Relaxed surfaces of InBiS3 (Pnma)

Miller indices refer to the conventional cell with roughly a = 9.2 Å, b = 3.8 Å, c = 12.9 Å. A slab's termination, or an adsorbate's site, needn't be the most stable one. Unless it was free, the lattice is the bulk crystal's, which may come from another functional.

A (001) slab (4 Bi, 4 In and 12 S atoms), relaxed in r2SCAN+rVV10:
20
Lattice="3.9031 0 0 0 9.3326 0 0 0 26.5072" pbc="T T F"
S 2.927 6.368 7.198
Bi 0.976 4.817 8.159
S 0.976 0.118 8.354
In 2.927 8.011 9.189
S 2.927 3.157 9.736
S 0.976 6.234 10.274
In 0.976 1.38 10.553
S 2.927 9.278 11.454
Bi 2.927 4.49 12.046
S 0.976 2.811 12.722
S 0.976 7.477 13.786
Bi 2.927 9.156 14.461
S 2.927 4.612 15.053
In 0.976 6.047 15.954
S 0.976 1.568 16.233
S 2.927 7.823 16.771
In 2.927 3.344 17.318
S 0.976 4.784 18.153
Bi 0.976 0.151 18.349
S 2.927 1.702 19.309
